Relaxed structures from a DFT study of the reaction GeH4(g) + H* → GeH3* + H2(g) (exchange with a surface group; the two bonds swap partners) at a surface Si atom on H-covered Si(001)-2×1, strained by +3.0% in its plane

They can include metastable forms and reference structures, such as a clean host or a free molecule. Learned potentials proposed many of the starting structures, and made any amorphous part.

A slab (GeH52Si112), relaxed in r2SCAN+rVV10 with the first 64 atoms held:
165
Lattice="15.836 0 0 0 15.836 0 0 0 27.5" pbc="T T F"
H 1.98 0.826 6
H 5.939 0.826 6
H 9.898 0.826 6
H 13.857 0.826 6
H 1.98 3.134 6
H 5.939 3.134 6
H 9.898 3.134 6
H 13.857 3.134 6
H 1.98 4.785 6
H 5.939 4.785 6
H 9.898 4.785 6
H 13.857 4.785 6
H 1.98 7.093 6
H 5.939 7.093 6
H 9.898 7.093 6
H 13.857 7.093 6
H 1.98 8.743 6
H 5.939 8.743 6
H 9.898 8.743 6
H 13.857 8.743 6
H 1.98 11.052 6
H 5.939 11.052 6
H 9.898 11.052 6
H 13.857 11.052 6
H 1.98 12.703 6
H 5.939 12.703 6
H 9.898 12.703 6
H 13.857 12.703 6
H 1.98 15.011 6
H 5.939 15.011 6
H 9.898 15.011 6
H 13.857 15.011 6
Si 1.98 1.98 6.942
Si 5.939 1.98 6.942
Si 9.898 1.98 6.942
Si 13.857 1.98 6.942
Si 1.98 5.939 6.942
Si 5.939 5.939 6.942
Si 9.898 5.939 6.942
Si 13.857 5.939 6.942
Si 1.98 9.898 6.942
Si 5.939 9.898 6.942
Si 9.898 9.898 6.942
Si 13.857 9.898 6.942
Si 1.98 13.857 6.942
Si 5.939 13.857 6.942
Si 9.898 13.857 6.942
Si 13.857 13.857 6.942
Si 0 1.98 8.273
Si 3.959 1.98 8.273
Si 7.918 1.98 8.273
Si 11.877 1.98 8.273
Si 0 5.939 8.273
Si 3.959 5.939 8.273
Si 7.918 5.939 8.273
Si 11.877 5.939 8.273
Si 0 9.898 8.273
Si 3.959 9.898 8.273
Si 7.918 9.898 8.273
Si 11.877 9.898 8.273
Si 0 13.857 8.273
Si 3.959 13.857 8.273
Si 7.918 13.857 8.273
Si 11.877 13.857 8.273
Si 3.992 0 9.6
Si 7.885 0 9.6
Si 11.91 0 9.6
Si 15.803 0 9.6
Si 3.993 3.959 9.601
Si 7.884 3.959 9.601
Si 11.909 3.959 9.6
Si 15.804 3.959 9.6
Si 3.993 7.918 9.601
Si 7.885 7.918 9.601
Si 11.909 7.918 9.6
Si 15.804 7.918 9.6
Si 3.992 11.877 9.601
Si 7.885 11.877 9.601
Si 11.91 11.877 9.6
Si 15.803 11.877 9.6
Si 1.98 0 10.834
Si 9.898 0 10.834
Si 1.98 3.959 10.835
Si 9.897 3.959 10.835
Si 1.98 7.917 10.836
Si 9.897 7.917 10.835
Si 1.98 11.877 10.834
Si 9.897 11.877 10.834
Si 5.938 0 11.022
Si 13.857 0 11.02
Si 5.939 3.961 11.024
Si 13.857 3.958 11.019
Si 5.939 7.917 11.024
Si 13.857 7.918 11.02
Si 5.939 11.876 11.023
Si 13.857 11.879 11.018
Si 1.979 1.979 12.112
Si 9.898 1.979 12.112
Si 1.981 5.938 12.115
Si 9.896 5.938 12.115
Si 1.979 9.898 12.112
Si 9.898 9.898 12.112
Si 1.98 13.856 12.113
Si 9.897 13.856 12.113
Si 5.938 1.98 12.4
Si 13.857 1.979 12.398
Si 5.938 5.94 12.407
Si 13.857 5.937 12.396
Si 5.939 9.896 12.402
Si 13.857 9.9 12.395
Si 5.938 13.856 12.401
Si 13.857 13.857 12.399
Si 0.129 1.979 13.594
Si 3.828 1.979 13.595
Si 8.049 1.979 13.594
Si 11.748 1.979 13.594
Si 0.127 5.937 13.592
Si 3.828 5.939 13.604
Si 8.049 5.939 13.603
Si 11.75 5.937 13.592
Si 0.127 9.9 13.591
Si 3.828 9.898 13.597
Si 8.049 9.898 13.596
Si 11.75 9.9 13.591
Si 0.129 13.857 13.595
Si 3.829 13.857 13.596
Si 8.048 13.856 13.596
Si 11.748 13.857 13.594
Si 0.768 0 14.77
Si 3.189 0 14.77
Si 8.688 0 14.77
Si 11.109 0 14.77
Si 0.765 3.958 14.769
Si 3.187 3.956 14.772
Si 8.69 3.956 14.772
Si 11.112 3.958 14.769
Si 0.757 7.919 14.764
Si 3.176 7.92 14.768
Si 8.701 7.921 14.767
Si 11.12 7.919 14.764
Si 0.767 11.877 14.769
Si 3.188 11.877 14.771
Si 8.689 11.877 14.771
Si 11.11 11.877 14.769
H 5.934 6.079 16.017
H 0.275 0 16.18
H 3.682 0.001 16.181
H 8.195 0.001 16.181
H 11.602 0 16.18
H 3.675 3.948 16.183
H 8.202 3.946 16.183
H 0.272 3.958 16.179
H 11.605 3.959 16.179
H 0.267 7.919 16.175
H 3.644 7.932 16.186
H 8.234 7.932 16.185
H 11.61 7.92 16.175
H 0.273 11.876 16.179
H 3.68 11.877 16.182
H 8.197 11.877 16.182
H 11.604 11.876 16.179
Ge 5.947 6.378 17.514
H 5.942 7.883 17.726
H 7.202 5.777 18.128
H 4.709 5.765 18.152

A slab (GeH52Si112), relaxed in r2SCAN+rVV10 with the first 64 atoms held:
165
Lattice="15.836 0 0 0 15.836 0 0 0 27.5" pbc="T T F"
H 1.98 0.826 6
H 5.939 0.826 6
H 9.898 0.826 6
H 13.857 0.826 6
H 1.98 3.134 6
H 5.939 3.134 6
H 9.898 3.134 6
H 13.857 3.134 6
H 1.98 4.785 6
H 5.939 4.785 6
H 9.898 4.785 6
H 13.857 4.785 6
H 1.98 7.093 6
H 5.939 7.093 6
H 9.898 7.093 6
H 13.857 7.093 6
H 1.98 8.743 6
H 5.939 8.743 6
H 9.898 8.743 6
H 13.857 8.743 6
H 1.98 11.052 6
H 5.939 11.052 6
H 9.898 11.052 6
H 13.857 11.052 6
H 1.98 12.703 6
H 5.939 12.703 6
H 9.898 12.703 6
H 13.857 12.703 6
H 1.98 15.011 6
H 5.939 15.011 6
H 9.898 15.011 6
H 13.857 15.011 6
Si 1.98 1.98 6.942
Si 5.939 1.98 6.942
Si 9.898 1.98 6.942
Si 13.857 1.98 6.942
Si 1.98 5.939 6.942
Si 5.939 5.939 6.942
Si 9.898 5.939 6.942
Si 13.857 5.939 6.942
Si 1.98 9.898 6.942
Si 5.939 9.898 6.942
Si 9.898 9.898 6.942
Si 13.857 9.898 6.942
Si 1.98 13.857 6.942
Si 5.939 13.857 6.942
Si 9.898 13.857 6.942
Si 13.857 13.857 6.942
Si 0 1.98 8.273
Si 3.959 1.98 8.273
Si 7.918 1.98 8.273
Si 11.877 1.98 8.273
Si 0 5.939 8.273
Si 3.959 5.939 8.273
Si 7.918 5.939 8.273
Si 11.877 5.939 8.273
Si 0 9.898 8.273
Si 3.959 9.898 8.273
Si 7.918 9.898 8.273
Si 11.877 9.898 8.273
Si 0 13.857 8.273
Si 3.959 13.857 8.273
Si 7.918 13.857 8.273
Si 11.877 13.857 8.273
Si 3.992 0 9.6
Si 7.885 0 9.6
Si 11.911 0 9.6
Si 15.803 0 9.6
Si 3.991 3.959 9.6
Si 7.885 3.959 9.599
Si 11.911 3.958 9.599
Si 15.803 3.959 9.6
Si 3.992 7.918 9.601
Si 7.886 7.919 9.601
Si 11.909 7.919 9.601
Si 15.803 7.918 9.601
Si 3.992 11.877 9.601
Si 7.885 11.876 9.601
Si 11.91 11.876 9.601
Si 15.803 11.877 9.601
Si 1.979 0 10.834
Si 9.898 0.001 10.832
Si 1.979 3.959 10.834
Si 9.898 3.958 10.831
Si 1.979 7.918 10.835
Si 9.897 7.92 10.837
Si 1.979 11.877 10.835
Si 9.897 11.875 10.836
Si 5.938 0 11.02
Si 13.857 0 11.021
Si 5.938 3.958 11.02
Si 13.857 3.959 11.021
Si 5.939 7.919 11.022
Si 13.856 7.919 11.022
Si 5.939 11.876 11.022
Si 13.856 11.876 11.022
Si 1.979 1.979 12.112
Si 9.898 1.979 12.111
Si 1.979 5.938 12.113
Si 9.898 5.936 12.108
Si 1.979 9.898 12.113
Si 9.897 9.898 12.121
Si 1.98 13.856 12.113
Si 9.898 13.858 12.108
Si 5.938 1.979 12.399
Si 13.857 1.979 12.399
Si 5.937 5.938 12.397
Si 13.857 5.938 12.399
Si 5.94 9.898 12.403
Si 13.854 9.897 12.404
Si 5.938 13.857 12.398
Si 13.857 13.857 12.399
Si 0.13 1.979 13.595
Si 3.829 1.979 13.595
Si 8.048 1.98 13.594
Si 11.747 1.979 13.594
Si 0.13 5.938 13.595
Si 3.829 5.938 13.595
Si 8.048 5.935 13.587
Si 11.746 5.937 13.591
Si 0.13 9.897 13.596
Si 3.829 9.898 13.596
Si 8.047 9.899 13.606
Si 11.746 9.897 13.606
Si 0.13 13.856 13.595
Si 3.83 13.857 13.595
Si 8.049 13.858 13.589
Si 11.747 13.858 13.591
Si 0.769 0 14.77
Si 3.19 0 14.77
Si 8.687 0 14.767
Si 11.108 0 14.768
Si 0.769 3.959 14.769
Si 3.19 3.959 14.77
Si 8.687 3.959 14.767
Si 11.108 3.959 14.768
Si 0.769 7.918 14.77
Si 3.191 7.918 14.77
Si 8.685 7.909 14.767
Si 11.108 7.911 14.774
Si 0.769 11.877 14.77
Si 3.191 11.877 14.77
Si 8.686 11.886 14.773
Si 11.109 11.884 14.775
H 0.276 0 16.18
H 3.683 0 16.18
H 11.601 -0.001 16.178
H 0.276 3.959 16.18
H 3.683 3.959 16.18
H 8.193 3.963 16.177
H 11.601 3.961 16.178
H 0.277 7.917 16.181
H 3.684 7.918 16.181
H 8.176 7.882 16.17
H 11.606 7.893 16.182
H 0.277 11.878 16.181
H 3.683 11.878 16.181
H 8.183 11.909 16.179
H 11.609 11.901 16.181
H 8.193 15.834 16.177
H 10.004 9.959 17.202
H 7.773 9.846 18.278
Ge 9.257 9.58 18.473
H 9.481 8.104 18.762
H 9.781 10.417 19.631

A slab (GeH52Si112), relaxed in r2SCAN+rVV10 with the first 64 atoms held:
165
Lattice="15.836 0 0 0 15.836 0 0 0 27.5" pbc="T T F"
H 1.98 0.826 6
H 5.939 0.826 6
H 9.898 0.826 6
H 13.857 0.826 6
H 1.98 3.134 6
H 5.939 3.134 6
H 9.898 3.134 6
H 13.857 3.134 6
H 1.98 4.785 6
H 5.939 4.785 6
H 9.898 4.785 6
H 13.857 4.785 6
H 1.98 7.093 6
H 5.939 7.093 6
H 9.898 7.093 6
H 13.857 7.093 6
H 1.98 8.743 6
H 5.939 8.743 6
H 9.898 8.743 6
H 13.857 8.743 6
H 1.98 11.052 6
H 5.939 11.052 6
H 9.898 11.052 6
H 13.857 11.052 6
H 1.98 12.703 6
H 5.939 12.703 6
H 9.898 12.703 6
H 13.857 12.703 6
H 1.98 15.011 6
H 5.939 15.011 6
H 9.898 15.011 6
H 13.857 15.011 6
Si 1.98 1.98 6.942
Si 5.939 1.98 6.942
Si 9.898 1.98 6.942
Si 13.857 1.98 6.942
Si 1.98 5.939 6.942
Si 5.939 5.939 6.942
Si 9.898 5.939 6.942
Si 13.857 5.939 6.942
Si 1.98 9.898 6.942
Si 5.939 9.898 6.942
Si 9.898 9.898 6.942
Si 13.857 9.898 6.942
Si 1.98 13.857 6.942
Si 5.939 13.857 6.942
Si 9.898 13.857 6.942
Si 13.857 13.857 6.942
Si 0 1.98 8.273
Si 3.959 1.98 8.273
Si 7.918 1.98 8.273
Si 11.877 1.98 8.273
Si 0 5.939 8.273
Si 3.959 5.939 8.273
Si 7.918 5.939 8.273
Si 11.877 5.939 8.273
Si 0 9.898 8.273
Si 3.959 9.898 8.273
Si 7.918 9.898 8.273
Si 11.877 9.898 8.273
Si 0 13.857 8.273
Si 3.959 13.857 8.273
Si 7.918 13.857 8.273
Si 11.877 13.857 8.273
Si 3.992 0 9.6
Si 7.885 0 9.6
Si 11.911 0 9.6
Si 15.803 0 9.6
Si 3.992 3.959 9.6
Si 7.885 3.959 9.6
Si 11.911 3.959 9.6
Si 15.803 3.959 9.6
Si 3.992 7.918 9.6
Si 7.885 7.918 9.6
Si 11.91 7.918 9.601
Si 15.803 7.918 9.601
Si 3.992 11.877 9.6
Si 7.885 11.877 9.6
Si 11.91 11.876 9.601
Si 15.803 11.877 9.601
Si 1.98 0 10.835
Si 9.898 0.001 10.833
Si 1.98 3.959 10.835
Si 9.898 3.958 10.833
Si 1.98 7.918 10.835
Si 9.897 7.919 10.835
Si 1.979 11.877 10.835
Si 9.897 11.876 10.835
Si 5.938 0 11.02
Si 13.857 0 11.022
Si 5.938 3.959 11.02
Si 13.857 3.959 11.021
Si 5.938 7.918 11.021
Si 13.856 7.918 11.022
Si 5.938 11.877 11.021
Si 13.856 11.877 11.022
Si 1.98 1.979 12.113
Si 9.898 1.979 12.112
Si 1.98 5.938 12.113
Si 9.899 5.937 12.11
Si 1.98 9.898 12.113
Si 9.896 9.898 12.116
Si 1.98 13.856 12.113
Si 9.899 13.857 12.11
Si 5.938 1.98 12.399
Si 13.857 1.979 12.4
Si 5.938 5.938 12.398
Si 13.857 5.939 12.4
Si 5.938 9.897 12.4
Si 13.856 9.898 12.401
Si 5.938 13.857 12.398
Si 13.857 13.856 12.4
Si 0.13 1.979 13.595
Si 3.829 1.98 13.595
Si 8.048 1.98 13.595
Si 11.747 1.98 13.595
Si 0.13 5.939 13.596
Si 3.83 5.939 13.596
Si 8.048 5.937 13.589
Si 11.747 5.939 13.595
Si 0.13 9.898 13.596
Si 3.829 9.898 13.596
Si 8.045 9.898 13.599
Si 11.746 9.898 13.598
Si 0.13 13.856 13.596
Si 3.83 13.857 13.595
Si 8.048 13.859 13.589
Si 11.747 13.856 13.596
Si 0.769 0 14.77
Si 3.191 0 14.77
Si 8.686 0 14.768
Si 11.108 0 14.77
Si 0.769 3.959 14.77
Si 3.191 3.959 14.77
Si 8.686 3.96 14.768
Si 11.108 3.959 14.77
Si 0.77 7.918 14.771
Si 3.192 7.918 14.771
Si 8.686 7.913 14.766
Si 11.107 7.917 14.771
Si 0.77 11.877 14.771
Si 3.192 11.877 14.771
Si 8.685 11.882 14.767
Si 11.106 11.878 14.772
H 0.276 0 16.181
H 3.683 0.001 16.181
H 11.599 0 16.18
H 0.277 3.959 16.18
H 3.683 3.959 16.181
H 8.193 3.962 16.178
H 11.6 3.96 16.18
H 0.277 7.918 16.181
H 3.685 7.919 16.181
H 8.191 7.896 16.174
H 11.596 7.917 16.183
H 0.277 11.877 16.181
H 3.684 11.877 16.181
H 8.188 11.899 16.174
H 11.596 11.879 16.183
H 8.192 15.833 16.178
H 8.852 9.944 18.123
H 6.74 8.655 18.329
H 6.692 11.136 18.41
Ge 7.486 9.897 18.792
H 7.661 9.851 20.302

A slab (GeH50Si112), relaxed in r2SCAN+rVV10 with the first 64 atoms held:
163
Lattice="15.836 0 0 0 15.836 0 0 0 27.5" pbc="T T F"
H 1.98 0.826 6
H 5.939 0.826 6
H 9.898 0.826 6
H 13.857 0.826 6
H 1.98 3.134 6
H 5.939 3.134 6
H 9.898 3.134 6
H 13.857 3.134 6
H 1.98 4.785 6
H 5.939 4.785 6
H 9.898 4.785 6
H 13.857 4.785 6
H 1.98 7.093 6
H 5.939 7.093 6
H 9.898 7.093 6
H 13.857 7.093 6
H 1.98 8.743 6
H 5.939 8.743 6
H 9.898 8.743 6
H 13.857 8.743 6
H 1.98 11.052 6
H 5.939 11.052 6
H 9.898 11.052 6
H 13.857 11.052 6
H 1.98 12.703 6
H 5.939 12.703 6
H 9.898 12.703 6
H 13.857 12.703 6
H 1.98 15.011 6
H 5.939 15.011 6
H 9.898 15.011 6
H 13.857 15.011 6
Si 1.98 1.98 6.942
Si 5.939 1.98 6.942
Si 9.898 1.98 6.942
Si 13.857 1.98 6.942
Si 1.98 5.939 6.942
Si 5.939 5.939 6.942
Si 9.898 5.939 6.942
Si 13.857 5.939 6.942
Si 1.98 9.898 6.942
Si 5.939 9.898 6.942
Si 9.898 9.898 6.942
Si 13.857 9.898 6.942
Si 1.98 13.857 6.942
Si 5.939 13.857 6.942
Si 9.898 13.857 6.942
Si 13.857 13.857 6.942
Si 0 1.98 8.273
Si 3.959 1.98 8.273
Si 7.918 1.98 8.273
Si 11.877 1.98 8.273
Si 0 5.939 8.273
Si 3.959 5.939 8.273
Si 7.918 5.939 8.273
Si 11.877 5.939 8.273
Si 0 9.898 8.273
Si 3.959 9.898 8.273
Si 7.918 9.898 8.273
Si 11.877 9.898 8.273
Si 0 13.857 8.273
Si 3.959 13.857 8.273
Si 7.918 13.857 8.273
Si 11.877 13.857 8.273
Si 3.992 0 9.601
Si 7.885 0 9.601
Si 11.909 0.001 9.601
Si 15.803 0 9.601
Si 3.992 3.96 9.599
Si 7.886 3.958 9.601
Si 11.911 3.959 9.6
Si 15.803 3.96 9.602
Si 3.99 7.918 9.601
Si 7.884 7.917 9.6
Si 11.911 7.918 9.6
Si 15.803 7.919 9.602
Si 3.992 11.877 9.6
Si 7.886 11.877 9.601
Si 11.911 11.879 9.6
Si 15.803 11.877 9.602
Si 1.98 0 10.835
Si 9.897 0 10.836
Si 1.98 3.96 10.836
Si 9.9 3.956 10.832
Si 1.98 7.919 10.834
Si 9.898 7.917 10.831
Si 1.979 11.877 10.835
Si 9.899 11.88 10.833
Si 5.939 0 11.022
Si 13.856 0.001 11.022
Si 5.939 3.958 11.019
Si 13.855 3.96 11.024
Si 5.937 7.917 11.021
Si 13.856 7.919 11.023
Si 5.939 11.878 11.02
Si 13.856 11.878 11.023
Si 1.98 1.98 12.112
Si 9.896 1.98 12.114
Si 1.979 5.94 12.114
Si 9.899 5.938 12.106
Si 1.979 9.897 12.114
Si 9.898 9.898 12.106
Si 1.979 13.855 12.113
Si 9.898 13.857 12.114
Si 5.938 1.98 12.399
Si 13.857 1.98 12.4
Si 5.938 5.937 12.397
Si 13.853 5.94 12.403
Si 5.936 9.897 12.397
Si 13.855 9.897 12.402
Si 5.938 13.855 12.399
Si 13.855 13.856 12.4
Si 0.129 1.979 13.595
Si 3.829 1.98 13.595
Si 8.046 1.98 13.596
Si 11.746 1.981 13.597
Si 0.13 5.94 13.597
Si 3.83 5.939 13.596
Si 8.049 5.941 13.581
Si 11.742 5.941 13.598
Si 0.128 9.898 13.595
Si 3.83 9.897 13.597
Si 8.048 9.895 13.582
Si 11.74 9.896 13.597
Si 0.131 13.856 13.595
Si 3.829 13.856 13.594
Si 8.046 13.854 13.597
Si 11.746 13.856 13.595
Si 0.768 0 14.771
Si 3.19 0 14.77
Si 8.684 -0.001 14.77
Si 11.107 0 14.77
Si 0.77 3.959 14.771
Si 3.192 3.96 14.772
Si 8.682 3.964 14.767
Si 11.104 3.959 14.77
Si 0.769 7.919 14.772
Si 3.192 7.918 14.773
Si 8.666 7.919 14.773
Si 11.09 7.918 14.775
Si 0.77 11.877 14.771
Si 3.191 11.877 14.77
Si 8.682 11.873 14.768
Si 11.104 11.875 14.77
H 0.277 0 16.181
H 3.683 -0.001 16.18
H 8.193 -0.002 16.181
H 11.598 0.003 16.181
H 0.278 3.96 16.182
H 3.687 3.961 16.182
H 8.191 3.968 16.178
H 11.593 3.961 16.182
H 0.279 7.918 16.183
H 3.685 7.917 16.184
H 11.58 7.919 16.186
H 0.28 11.878 16.183
H 3.684 11.879 16.181
H 8.188 11.867 16.178
H 11.593 11.871 16.181
Ge 7.718 7.916 16.961
H 6.839 6.68 17.146
H 6.838 9.15 17.146
H 8.78 7.921 18.056
